Relaxed structures from a DFT study of Mn on Fe's site at the 1/2⟨111⟩ screw dislocation in Fe (Im-3m)

They can include metastable forms and reference structures, such as a clean host or a free molecule. Learned potentials proposed many of the starting structures, and made any amorphous part.

The defect in the dipole's cell (Fe404Mn, net moment 917.3 μB), relaxed in RPBE with the first 222 atoms held:
405
Lattice="17.6012 -18.291 1.1845 17.6012 18.291 -1.1845 0 0 7.4357" pbc="T T T"
Fe 18.175 15.226 -0.95
Fe 10.001 9.145 -0.533
Fe 13.5 7.113 -0.365
Fe 16.994 9.142 -0.29
Fe 20.509 11.158 -0.287
Fe 16.999 5.085 -0.235
Fe 16.999 13.2 -0.214
Fe 20.507 15.203 -0.15
Fe 5.326 5.087 -0.002
Fe 13.578 -1.058 0.101
Fe 8.832 3.096 0.226
Fe 8.832 7.13 0.232
Fe 4.082 -1.06 0.307
Fe 10.033 -3.1 0.448
Fe 12.335 9.144 0.402
Fe 10.02 -7.131 0.517
Fe 12.337 5.082 0.456
Fe 15.829 7.112 0.529
Fe 19.336 9.142 0.537
Fe 15.829 11.173 0.539
Fe 22.871 11.155 0.459
Fe 7.635 1 0.646
Fe 19.335 13.184 0.61
Fe 4.149 3.038 0.658
Fe 15.845 3.043 0.66
Fe 6.449 -5.12 0.797
Fe 12.371 0.982 0.752
Fe 15.905 -1.037 0.896
Fe 6.41 -1.088 1.049
Fe 7.658 5.109 0.974
Fe 19.435 -11.172 1.117
Fe 15.928 -9.142 1.119
Fe 19.435 -7.112 1.126
Fe 15.928 -5.101 1.067
Fe 12.411 -3.106 1.088
Fe 12.393 -7.132 1.207
Fe 11.17 7.123 1.181
Fe 22.929 -9.143 1.254
Fe 2.956 0.995 1.304
Fe 11.175 3.049 1.299
Fe 14.663 9.142 1.315
Fe 8.831 -5.116 1.43
Fe 8.832 -1.082 1.44
Fe 14.667 5.076 1.375
Fe 18.164 7.119 1.379
Fe 18.164 11.166 1.39
Fe 21.682 13.169 1.386
Fe 18.175 15.226 1.529
Fe 14.706 0.994 1.598
Fe 6.487 3.052 1.626
Fe 5.251 -3.109 1.784
Fe 14.756 -3.084 1.84
Fe 11.251 -1.086 1.834
Fe 18.265 -13.2 1.869
Fe 18.27 -9.142 1.946
Fe 18.265 -5.085 1.89
Fe 10.001 9.145 1.945
Fe 21.764 -11.173 2.012
Fe 14.754 -7.127 1.953
Fe 1.757 -1.038 1.991
Fe 10.005 5.107 1.962
Fe 11.213 -5.118 2.063
Fe 13.5 7.113 2.113
Fe 25.263 -9.144 2.189
Fe 5.29 0.982 2.15
Fe 16.999 5.085 2.244
Fe 16.994 9.142 2.188
Fe 20.509 11.158 2.192
Fe 7.643 -7.132 2.333
Fe 10.025 0.998 2.265
Fe 13.513 3.035 2.261
Fe 16.999 13.2 2.265
Fe 20.507 15.203 2.328
Fe 7.629 -3.101 2.423
Fe 5.326 5.086 2.477
Fe 17.088 -3.061 2.639
Fe 13.578 -1.058 2.58
Fe 20.597 -13.209 2.74
Fe 17.101 -11.165 2.743
Fe 8.832 3.096 2.705
Fe 8.832 7.13 2.711
Fe 20.601 -9.142 2.82
Fe 17.1 -7.119 2.755
Fe 13.581 -5.117 2.77
Fe 4.082 -1.06 2.785
Fe 24.094 -11.165 2.946
Fe 10.033 -3.1 2.927
Fe 12.337 5.082 2.934
Fe 12.335 9.143 2.881
Fe 22.871 11.155 2.938
Fe 10.02 -7.131 2.995
Fe 15.829 7.112 3.008
Fe 19.336 9.142 3.016
Fe 15.829 11.173 3.018
Fe 7.635 1 3.124
Fe 4.149 3.038 3.136
Fe 15.845 3.043 3.138
Fe 19.335 13.184 3.089
Fe 12.371 0.982 3.231
Fe 6.449 -5.12 3.276
Fe 19.419 -15.244 3.441
Fe 15.905 -1.037 3.375
Fe 15.928 -5.101 3.546
Fe 6.41 -1.088 3.527
Fe 7.658 5.109 3.453
Fe 19.435 -11.172 3.595
Fe 15.928 -9.142 3.596
Fe 19.435 -7.112 3.605
Fe 12.411 -3.106 3.567
Fe 22.929 -9.143 3.732
Fe 12.393 -7.132 3.685
Fe 11.17 7.123 3.659
Fe 2.956 0.995 3.783
Fe 11.175 3.049 3.777
Fe 14.663 9.142 3.793
Fe 8.831 -5.116 3.909
Fe 8.831 -1.082 3.919
Fe 14.667 5.076 3.853
Fe 18.164 7.119 3.858
Fe 18.164 11.166 3.868
Fe 21.682 13.169 3.865
Fe 18.175 15.226 4.007
Fe 14.706 0.994 4.076
Fe 6.487 3.052 4.104
Fe 18.265 -13.2 4.348
Fe 5.251 -3.109 4.263
Fe 14.755 -3.084 4.319
Fe 11.251 -1.086 4.313
Fe 18.27 -9.142 4.425
Fe 14.754 -7.127 4.431
Fe 18.265 -5.085 4.37
Fe 10.005 5.107 4.44
Fe 10.001 9.145 4.424
Fe 21.764 -11.173 4.492
Fe 11.213 -5.118 4.542
Fe 1.757 -1.038 4.47
Fe 5.29 0.982 4.629
Fe 13.5 7.113 4.592
Fe 25.263 -9.144 4.668
Fe 10.025 0.998 4.744
Fe 13.513 3.035 4.74
Fe 16.999 5.085 4.722
Fe 16.994 9.142 4.667
Fe 20.509 11.158 4.67
Fe 16.999 13.2 4.744
Fe 7.643 -7.132 4.812
Fe 20.507 15.203 4.807
Fe 7.629 -3.101 4.901
Fe 5.326 5.087 4.956
Fe 17.088 -3.061 5.119
Fe 13.578 -1.058 5.058
Fe 20.597 -13.209 5.218
Fe 17.1 -11.165 5.223
Fe 17.1 -7.119 5.234
Fe 13.581 -5.117 5.249
Fe 8.832 3.096 5.183
Fe 8.832 7.13 5.19
Fe 20.601 -9.142 5.298
Fe 4.082 -1.06 5.263
Fe 24.094 -11.165 5.425
Fe 10.033 -3.1 5.405
Fe 12.337 5.082 5.413
Fe 12.335 9.144 5.36
Fe 22.871 11.155 5.416
Fe 10.02 -7.131 5.474
Fe 15.829 7.112 5.486
Fe 19.336 9.142 5.494
Fe 15.829 11.173 5.496
Fe 7.635 1 5.603
Fe 4.149 3.038 5.614
Fe 15.845 3.043 5.617
Fe 19.335 13.184 5.568
Fe 12.371 0.982 5.71
Fe 6.449 -5.12 5.755
Fe 19.419 -15.244 5.918
Fe 15.905 -1.037 5.853
Fe 7.658 5.109 5.932
Fe 15.928 -5.101 6.024
Fe 12.411 -3.106 6.045
Fe 6.41 -1.088 6.005
Fe 19.435 -11.172 6.074
Fe 15.928 -9.142 6.075
Fe 19.435 -7.112 6.084
Fe 11.17 7.123 6.138
Fe 22.929 -9.143 6.211
Fe 12.393 -7.132 6.164
Fe 2.956 0.995 6.262
Fe 11.175 3.049 6.256
Fe 14.667 5.076 6.332
Fe 18.164 7.119 6.337
Fe 14.663 9.142 6.272
Fe 18.164 11.166 6.347
Fe 21.682 13.169 6.343
Fe 8.831 -5.116 6.387
Fe 8.831 -1.082 6.398
Fe 14.706 0.994 6.555
Fe 6.487 3.052 6.583
Fe 5.251 -3.109 6.742
Fe 18.265 -13.2 6.825
Fe 18.265 -5.085 6.848
Fe 14.755 -3.084 6.796
Fe 11.251 -1.086 6.792
Fe 18.27 -9.142 6.903
Fe 14.754 -7.127 6.91
Fe 1.757 -1.038 6.949
Fe 10.005 5.107 6.919
Fe 21.764 -11.173 6.969
Fe 11.213 -5.118 7.021
Fe 25.263 -9.144 7.146
Fe 5.29 0.982 7.108
Fe 10.025 0.998 7.223
Fe 13.513 3.035 7.219
Fe 7.643 -7.132 7.291
Fe 7.629 -3.101 7.38
Fe 17.088 -3.061 7.596
Fe 20.597 -13.209 7.696
Fe 17.1 -11.165 7.701
Fe 17.1 -7.119 7.711
Fe 13.581 -5.117 7.726
Fe 20.601 -9.142 7.776
Fe 24.094 -11.165 7.903
Fe 19.419 -15.244 8.397
Fe 24.059 9.143 -0.445
Fe 13.5 11.174 -0.356
Fe 20.51 7.128 -0.296
Fe 20.504 3.084 -0.182
Fe 17.033 1.014 -0.053
Fe 30.018 3.103 -0.137
Fe 17.035 17.275 -0.006
Mn 26.437 1.083 0.21
Fe 26.434 5.1 0.225
Fe 32.31 -0.997 0.348
Fe 24.095 -3.037 0.357
Fe 24.095 -7.121 0.475
Fe 22.872 7.13 0.451
Fe 28.868 1.086 0.589
Fe 22.85 3.1 0.575
Fe 19.334 5.102 0.59
Fe 27.605 -5.103 0.681
Fe 15.845 15.244 0.693
Fe 19.357 1.036 0.761
Fe 22.893 -0.978 0.909
Fe 28.812 5.108 0.854
Fe 15.931 -13.184 1.044
Fe 19.419 -3.043 0.997
Fe 31.115 -3.037 0.995
Fe 27.633 -0.987 1.004
Fe 25.245 7.127 1.138
Fe 12.393 -11.158 1.194
Fe 22.929 -5.08 1.2
Fe 25.227 3.088 1.217
Fe 11.17 11.166 1.189
Fe 31.188 1.059 1.347
Fe 21.691 9.143 1.313
Fe 8.832 -9.148 1.42
Fe 26.433 -7.128 1.424
Fe 26.443 -3.081 1.432
Fe 21.68 5.117 1.367
Fe 14.667 13.21 1.395
Fe 18.174 3.062 1.496
Fe 21.681 1.058 1.56
Fe 18.231 -17.276 1.661
Fe 29.938 -5.085 1.656
Fe 18.229 -1.014 1.71
Fe 27.639 3.092 1.706
Fe 14.762 -15.203 1.803
Fe 27.621 7.126 1.799
Fe 14.755 -11.158 1.94
Fe 21.752 -3.035 1.875
Fe 25.241 -0.999 1.875
Fe 21.765 -7.112 2.021
Fe 29.968 -0.984 1.972
Fe 24.06 9.143 2.034
Fe 11.206 -9.146 2.1
Fe 33.513 1.038 2.142
Fe 24.047 5.118 2.075
Fe 13.5 11.173 2.122
Fe 25.262 -5.103 2.172
Fe 20.509 7.129 2.183
Fe 23.997 1.078 2.32
Fe 20.505 3.084 2.297
Fe 30.013 3.108 2.343
Fe 17.034 1.014 2.426
Fe 28.78 -3.054 2.509
Fe 20.557 -0.996 2.54
Fe 17.036 17.275 2.472
Fe 17.092 -15.225 2.605
Fe 13.582 -13.171 2.744
Fe 26.423 1.083 2.708
Fe 26.434 5.104 2.7
Fe 13.573 -9.143 2.821
Fe 20.597 -5.076 2.759
Fe 24.09 -3.049 2.835
Fe 32.308 -0.996 2.826
Fe 22.869 7.134 2.931
Fe 24.095 -7.122 2.953
Fe 28.853 1.085 3.069
Fe 22.849 3.103 3.054
Fe 19.335 5.102 3.069
Fe 27.606 -5.108 3.161
Fe 19.358 1.036 3.24
Fe 15.845 15.244 3.171
Fe 28.817 5.118 3.332
Fe 22.893 -0.984 3.39
Fe 15.93 -13.184 3.522
Fe 19.42 -3.043 3.476
Fe 31.115 -3.039 3.475
Fe 27.626 -1 3.474
Fe 25.245 7.126 3.617
Fe 12.394 -11.157 3.672
Fe 22.928 -5.082 3.678
Fe 25.227 3.094 3.692
Fe 11.17 11.165 3.668
Fe 31.185 1.059 3.823
Fe 21.682 5.117 3.846
Fe 21.691 9.144 3.793
Fe 8.832 -9.148 3.898
Fe 26.433 -7.129 3.902
Fe 26.432 -3.095 3.908
Fe 14.668 13.21 3.874
Fe 21.683 1.057 4.038
Fe 18.175 3.062 3.974
Fe 18.232 -17.276 4.14
Fe 29.939 -5.087 4.136
Fe 18.229 -1.015 4.188
Fe 27.641 3.096 4.182
Fe 14.759 -15.204 4.281
Fe 27.621 7.127 4.279
Fe 14.755 -11.157 4.418
Fe 21.752 -3.035 4.353
Fe 25.241 -0.997 4.353
Fe 21.765 -7.112 4.5
Fe 29.975 -0.984 4.454
Fe 24.059 9.143 4.513
Fe 11.206 -9.145 4.578
Fe 33.509 1.038 4.619
Fe 24.05 5.116 4.553
Fe 13.5 11.174 4.601
Fe 25.259 -5.106 4.651
Fe 20.51 7.128 4.662
Fe 24.016 1.083 4.797
Fe 20.508 3.083 4.776
Fe 30.018 3.106 4.821
Fe 17.033 1.014 4.904
Fe 28.777 -3.053 4.986
Fe 20.558 -0.995 5.019
Fe 17.035 17.275 4.951
Fe 17.091 -15.226 5.083
Fe 13.584 -13.17 5.223
Fe 20.597 -5.076 5.238
Fe 26.446 1.081 5.151
Fe 26.433 5.103 5.185
Fe 13.574 -9.142 5.299
Fe 24.087 -3.05 5.312
Fe 32.309 -0.996 5.305
Fe 24.094 -7.122 5.432
Fe 22.872 7.13 5.409
Fe 28.871 1.081 5.548
Fe 22.855 3.104 5.532
Fe 19.335 5.101 5.547
Fe 27.604 -5.106 5.639
Fe 15.845 15.244 5.65
Fe 19.354 1.036 5.717
Fe 28.82 5.121 5.81
Fe 22.9 -0.984 5.871
Fe 15.93 -13.184 6
Fe 19.419 -3.043 5.954
Fe 31.114 -3.038 5.953
Fe 27.628 -1.004 5.953
Fe 12.396 -11.153 6.15
Fe 25.245 7.125 6.096
Fe 11.169 11.166 6.146
Fe 22.928 -5.081 6.158
Fe 25.23 3.09 6.168
Fe 31.187 1.06 6.301
Fe 21.684 5.115 6.325
Fe 21.691 9.143 6.271
Fe 8.832 -9.148 6.377
Fe 26.432 -7.128 6.381
Fe 26.423 -3.081 6.384
Fe 14.667 13.21 6.352
Fe 21.681 1.057 6.514
Fe 18.174 3.062 6.453
Fe 18.231 -17.276 6.618
Fe 29.937 -5.084 6.615
Fe 18.229 -1.014 6.667
Fe 27.642 3.09 6.656
Fe 14.761 -15.203 6.76
Fe 21.752 -3.034 6.833
Fe 25.236 -0.983 6.824
Fe 27.621 7.128 6.758
Fe 14.756 -11.157 6.897
Fe 29.975 -0.979 6.935
Fe 21.765 -7.112 6.978
Fe 24.056 5.105 7.031
Fe 11.205 -9.146 7.057
Fe 25.26 -5.101 7.13
Fe 33.51 1.038 7.098
Fe 24 1.084 7.277
Fe 28.773 -3.042 7.464
Fe 20.556 -0.996 7.497
Fe 17.091 -15.226 7.561
Fe 13.586 -13.169 7.701
Fe 20.598 -5.076 7.717
Fe 13.573 -9.143 7.778

The defect in the dipole's cell (Fe404Mn, net moment 917.3 μB), relaxed in RPBE with the first 222 atoms held:
405
Lattice="17.6012 -18.291 1.1845 17.6012 18.291 -1.1845 0 0 7.4357" pbc="T T T"
Fe 18.175 15.226 -0.95
Fe 13.5 7.113 -0.365
Fe 24.058 9.144 -0.445
Fe 16.994 9.142 -0.29
Fe 20.509 11.158 -0.287
Fe 16.999 5.085 -0.235
Fe 16.999 13.2 -0.214
Fe 20.507 15.203 -0.15
Fe 5.326 5.087 -0.002
Fe 13.578 -1.058 0.101
Fe 8.832 3.096 0.226
Fe 8.832 7.13 0.232
Fe 4.082 -1.06 0.307
Fe 10.033 -3.1 0.448
Fe 10.02 -7.131 0.517
Fe 12.337 5.082 0.456
Fe 15.829 7.112 0.529
Fe 19.336 9.142 0.537
Fe 15.829 11.173 0.539
Fe 22.871 11.155 0.459
Fe 7.635 1 0.646
Fe 19.335 13.184 0.61
Fe 4.149 3.038 0.658
Fe 15.845 3.043 0.66
Fe 6.449 -5.12 0.797
Fe 12.371 0.982 0.752
Fe 15.929 -13.184 1.045
Fe 6.41 -1.088 1.049
Fe 7.658 5.109 0.974
Fe 19.435 -11.172 1.117
Fe 15.928 -9.142 1.119
Fe 15.928 -5.101 1.067
Fe 12.411 -3.106 1.088
Fe 12.393 -7.132 1.207
Fe 11.17 7.123 1.181
Fe 2.956 0.995 1.304
Fe 11.175 3.049 1.299
Fe 14.663 9.142 1.315
Fe 21.691 9.143 1.312
Fe 8.831 -9.145 1.42
Fe 8.831 -5.116 1.43
Fe 8.832 -1.082 1.44
Fe 14.667 5.076 1.375
Fe 18.164 7.119 1.379
Fe 18.164 11.166 1.39
Fe 21.682 13.169 1.386
Fe 18.175 15.226 1.529
Fe 14.706 0.994 1.598
Fe 6.487 3.052 1.626
Fe 18.23 -17.275 1.661
Fe 5.251 -3.109 1.784
Fe 14.756 -3.084 1.84
Fe 11.251 -1.086 1.834
Fe 18.265 -13.2 1.869
Fe 14.755 -11.157 1.942
Fe 18.27 -9.142 1.946
Fe 21.764 -11.173 2.012
Fe 14.754 -7.127 1.953
Fe 1.757 -1.038 1.991
Fe 10.005 5.107 1.962
Fe 24.058 9.144 2.033
Fe 11.206 -9.144 2.1
Fe 11.213 -5.118 2.063
Fe 13.5 7.113 2.113
Fe 5.29 0.982 2.15
Fe 16.999 5.085 2.244
Fe 16.994 9.142 2.188
Fe 20.509 11.158 2.192
Fe 7.643 -7.132 2.333
Fe 10.025 0.998 2.265
Fe 13.513 3.035 2.261
Fe 16.999 13.2 2.265
Fe 20.507 15.203 2.328
Fe 7.629 -3.101 2.423
Fe 5.326 5.086 2.477
Fe 17.089 -15.225 2.606
Fe 13.578 -1.058 2.58
Fe 20.597 -13.209 2.74
Fe 17.101 -11.165 2.743
Fe 8.832 3.096 2.705
Fe 8.832 7.13 2.711
Fe 13.573 -9.143 2.822
Fe 17.1 -7.119 2.755
Fe 13.581 -5.117 2.77
Fe 4.082 -1.06 2.785
Fe 24.094 -11.165 2.946
Fe 10.033 -3.1 2.927
Fe 12.337 5.082 2.934
Fe 22.871 11.155 2.938
Fe 10.02 -7.131 2.995
Fe 15.829 7.112 3.008
Fe 19.336 9.142 3.016
Fe 15.829 11.173 3.018
Fe 7.635 1 3.124
Fe 4.149 3.038 3.136
Fe 15.845 3.043 3.138
Fe 19.335 13.184 3.089
Fe 12.371 0.982 3.231
Fe 6.449 -5.12 3.276
Fe 19.419 -15.244 3.441
Fe 15.929 -13.184 3.524
Fe 15.928 -5.101 3.546
Fe 6.41 -1.088 3.527
Fe 7.658 5.109 3.453
Fe 19.435 -11.172 3.595
Fe 15.928 -9.142 3.596
Fe 12.411 -3.106 3.567
Fe 12.393 -7.132 3.685
Fe 11.17 7.123 3.659
Fe 2.956 0.995 3.783
Fe 11.175 3.049 3.777
Fe 14.663 9.142 3.793
Fe 21.691 9.143 3.791
Fe 8.831 -9.145 3.899
Fe 8.831 -5.116 3.909
Fe 8.831 -1.082 3.919
Fe 14.667 5.076 3.853
Fe 18.164 7.119 3.858
Fe 18.164 11.166 3.868
Fe 21.682 13.169 3.865
Fe 18.175 15.226 4.007
Fe 18.23 -17.275 4.14
Fe 14.706 0.994 4.076
Fe 6.487 3.052 4.104
Fe 18.265 -13.2 4.348
Fe 5.251 -3.109 4.263
Fe 14.755 -3.084 4.319
Fe 11.251 -1.086 4.313
Fe 14.755 -11.157 4.421
Fe 18.27 -9.142 4.425
Fe 14.754 -7.127 4.431
Fe 10.005 5.107 4.44
Fe 21.764 -11.173 4.492
Fe 11.213 -5.118 4.542
Fe 1.757 -1.038 4.47
Fe 24.058 9.144 4.512
Fe 11.206 -9.144 4.579
Fe 5.29 0.982 4.629
Fe 13.5 7.113 4.592
Fe 10.025 0.998 4.744
Fe 13.513 3.035 4.74
Fe 16.999 5.085 4.722
Fe 16.994 9.142 4.667
Fe 20.509 11.158 4.67
Fe 16.999 13.2 4.744
Fe 7.643 -7.132 4.812
Fe 20.507 15.203 4.807
Fe 7.629 -3.101 4.901
Fe 5.326 5.087 4.956
Fe 17.089 -15.225 5.084
Fe 13.578 -1.058 5.058
Fe 20.597 -13.209 5.218
Fe 17.1 -11.165 5.223
Fe 17.1 -7.119 5.234
Fe 13.581 -5.117 5.249
Fe 8.832 3.096 5.183
Fe 8.832 7.13 5.19
Fe 13.573 -9.143 5.3
Fe 4.082 -1.06 5.263
Fe 24.094 -11.165 5.425
Fe 10.033 -3.1 5.405
Fe 12.337 5.082 5.413
Fe 22.871 11.155 5.416
Fe 10.02 -7.131 5.474
Fe 15.829 7.112 5.486
Fe 19.336 9.142 5.494
Fe 15.829 11.173 5.496
Fe 7.635 1 5.603
Fe 4.149 3.038 5.614
Fe 15.845 3.043 5.617
Fe 19.335 13.184 5.568
Fe 12.371 0.982 5.71
Fe 6.449 -5.12 5.755
Fe 19.419 -15.244 5.918
Fe 7.658 5.109 5.932
Fe 15.929 -13.184 6.002
Fe 15.928 -5.101 6.024
Fe 12.411 -3.106 6.045
Fe 6.41 -1.088 6.005
Fe 19.435 -11.172 6.074
Fe 15.928 -9.142 6.075
Fe 11.17 7.123 6.138
Fe 12.393 -7.132 6.164
Fe 2.956 0.995 6.262
Fe 11.175 3.049 6.256
Fe 14.667 5.076 6.332
Fe 18.164 7.119 6.337
Fe 14.663 9.142 6.272
Fe 21.691 9.143 6.27
Fe 18.164 11.166 6.347
Fe 21.682 13.169 6.343
Fe 8.831 -9.145 6.377
Fe 8.831 -5.116 6.387
Fe 8.831 -1.082 6.398
Fe 18.23 -17.275 6.618
Fe 14.706 0.994 6.555
Fe 6.487 3.052 6.583
Fe 5.251 -3.109 6.742
Fe 18.265 -13.2 6.825
Fe 14.755 -3.084 6.796
Fe 11.251 -1.086 6.792
Fe 14.755 -11.157 6.899
Fe 18.27 -9.142 6.903
Fe 14.754 -7.127 6.91
Fe 1.757 -1.038 6.949
Fe 10.005 5.107 6.919
Fe 21.764 -11.173 6.969
Fe 11.213 -5.118 7.021
Fe 11.206 -9.144 7.057
Fe 5.29 0.982 7.108
Fe 10.025 0.998 7.223
Fe 13.513 3.035 7.219
Fe 7.643 -7.132 7.291
Fe 7.629 -3.101 7.38
Fe 17.089 -15.225 7.562
Fe 20.597 -13.209 7.696
Fe 17.1 -11.165 7.701
Fe 17.1 -7.119 7.711
Fe 13.581 -5.117 7.726
Fe 13.573 -9.143 7.778
Fe 24.094 -11.165 7.903
Fe 19.419 -15.244 8.397
Fe 10.002 9.143 -0.532
Fe 13.501 11.173 -0.356
Fe 20.51 7.129 -0.297
Fe 20.506 3.088 -0.186
Fe 17.035 1.014 -0.054
Fe 30.01 3.106 -0.129
Fe 17.034 17.276 -0.005
Fe 26.421 1.079 0.208
Fe 26.433 5.116 0.223
Fe 24.102 -3.045 0.365
Fe 32.306 -0.994 0.351
Fe 22.872 7.132 0.448
Fe 12.336 9.143 0.403
Fe 24.096 -7.126 0.477
Fe 28.837 1.091 0.613
Fe 22.852 3.112 0.566
Fe 19.335 5.103 0.589
Fe 27.609 -5.111 0.687
Fe 15.845 15.245 0.694
Fe 19.361 1.038 0.757
Fe 15.905 -1.037 0.895
Fe 22.899 -0.974 0.898
Fe 28.815 5.12 0.857
Fe 19.425 -3.041 0.994
Fe 31.115 -3.037 0.999
Fe 27.631 -0.996 1.018
Fe 19.436 -7.111 1.126
Fe 25.245 7.131 1.137
Fe 12.393 -11.155 1.196
Fe 22.93 -5.085 1.204
Fe 25.237 3.095 1.196
Fe 11.172 11.164 1.19
Fe 22.929 -9.145 1.254
Fe 31.179 1.062 1.35
Fe 26.435 -7.133 1.426
Fe 26.447 -3.105 1.446
Fe 21.681 5.123 1.365
Fe 14.668 13.21 1.396
Fe 21.687 1.059 1.549
Fe 18.176 3.062 1.494
Fe 29.941 -5.087 1.66
Fe 18.231 -1.013 1.706
Fe 27.636 3.106 1.713
Fe 14.756 -15.203 1.806
Fe 27.622 7.132 1.8
Fe 18.267 -5.084 1.89
Fe 21.762 -3.027 1.869
Fe 25.244 -1.004 1.879
Fe 10.002 9.144 1.946
Fe 21.764 -7.115 2.023
Fe 29.976 -0.981 1.983
Fe 33.507 1.039 2.142
Fe 24.052 5.119 2.067
Fe 13.502 11.173 2.123
Fe 25.264 -9.146 2.19
Fe 25.264 -5.108 2.179
Fe 20.509 7.13 2.182
Fe 24.017 1.086 2.287
Fe 20.509 3.086 2.293
Fe 17.035 1.014 2.424
Fe 30.014 3.11 2.351
Fe 28.779 -3.051 2.515
Fe 20.56 -0.992 2.532
Fe 17.035 17.276 2.474
Fe 17.09 -3.061 2.639
Fe 13.582 -13.169 2.748
Fe 26.438 1.081 2.677
Fe 26.434 5.117 2.702
Fe 20.601 -9.143 2.82
Fe 20.601 -5.073 2.759
Fe 24.096 -3.048 2.839
Fe 32.309 -0.994 2.83
Fe 22.872 7.133 2.927
Fe 12.336 9.142 2.881
Fe 24.096 -7.123 2.955
Fe 22.854 3.109 3.042
Fe 28.855 1.089 3.089
Fe 19.335 5.103 3.067
Fe 27.609 -5.11 3.164
Fe 19.359 1.038 3.236
Fe 15.845 15.245 3.173
Fe 28.816 5.122 3.337
Fe 15.903 -1.037 3.373
Fe 22.895 -0.976 3.375
Fe 19.424 -3.041 3.474
Fe 31.116 -3.037 3.478
Fe 27.629 -0.997 3.495
Fe 19.436 -7.111 3.605
Fe 25.245 7.131 3.616
Fe 12.394 -11.155 3.674
Fe 22.929 -9.143 3.733
Fe 22.931 -5.081 3.682
Fe 25.234 3.1 3.678
Fe 11.174 11.16 3.667
Fe 31.183 1.061 3.828
Fe 21.683 5.119 3.842
Fe 26.434 -7.13 3.904
Fe 26.435 -3.093 3.924
Fe 14.669 13.21 3.875
Fe 21.687 1.064 4.027
Fe 18.175 3.062 3.972
Fe 29.94 -5.086 4.139
Fe 18.226 -1.013 4.184
Fe 27.637 3.102 4.19
Fe 14.757 -15.203 4.284
Fe 25.235 -0.986 4.321
Fe 27.621 7.133 4.279
Fe 18.267 -5.084 4.369
Fe 21.763 -3.029 4.354
Fe 10.002 9.143 4.425
Fe 21.766 -7.111 4.501
Fe 29.978 -0.983 4.461
Fe 24.052 5.119 4.546
Fe 33.507 1.039 4.621
Fe 13.501 11.173 4.601
Fe 25.264 -9.145 4.668
Fe 25.26 -5.104 4.657
Fe 20.51 7.129 4.66
Fe 24.013 1.101 4.766
Fe 20.507 3.087 4.771
Fe 30.013 3.106 4.829
Fe 17.033 1.015 4.903
Fe 28.777 -3.046 4.996
Fe 20.556 -0.991 5.011
Fe 17.035 17.276 4.952
Fe 17.09 -3.062 5.117
Fe 13.583 -13.169 5.227
Fe 20.602 -5.073 5.238
Fe 26.44 1.083 5.156
Fe 26.434 5.116 5.181
Fe 20.601 -9.142 5.298
Fe 24.1 -3.044 5.316
Fe 32.308 -0.994 5.309
Fe 24.096 -7.121 5.435
Fe 22.872 7.133 5.405
Fe 12.336 9.142 5.36
Fe 22.853 3.109 5.52
Fe 19.335 5.103 5.545
Fe 27.611 -5.113 5.64
Fe 28.847 1.073 5.565
Fe 19.357 1.04 5.714
Fe 15.845 15.245 5.651
Fe 22.899 -0.972 5.849
Fe 28.815 5.119 5.816
Fe 15.905 -1.037 5.852
Fe 19.423 -3.042 5.953
Fe 31.115 -3.037 5.957
Fe 27.619 -1.011 5.965
Fe 19.437 -7.111 6.084
Fe 25.245 7.131 6.094
Fe 11.172 11.163 6.146
Fe 12.393 -11.156 6.153
Fe 22.93 -9.143 6.211
Fe 22.937 -5.072 6.16
Fe 25.229 3.098 6.159
Fe 31.178 1.06 6.307
Fe 21.683 5.12 6.321
Fe 26.435 -7.134 6.382
Fe 26.443 -3.108 6.404
Fe 14.669 13.21 6.354
Fe 21.689 1.065 6.505
Fe 18.175 3.063 6.451
Fe 29.942 -5.087 6.617
Fe 18.231 -1.013 6.664
Fe 27.629 3.092 6.668
Fe 14.757 -15.203 6.763
Fe 18.267 -5.084 6.847
Fe 21.766 -3.026 6.83
Mn 25.241 -0.994 6.817
Fe 27.622 7.132 6.757
Fe 29.963 -0.982 6.941
Fe 21.766 -7.11 6.979
Fe 24.052 5.12 7.025
Fe 25.264 -9.146 7.147
Fe 25.266 -5.107 7.136
Fe 33.506 1.039 7.1
Fe 24.007 1.099 7.244
Fe 28.775 -3.054 7.47
Fe 20.57 -0.991 7.49
Fe 17.09 -3.061 7.596
Fe 13.582 -13.17 7.705
Fe 20.6 -5.073 7.715
Fe 20.601 -9.142 7.777
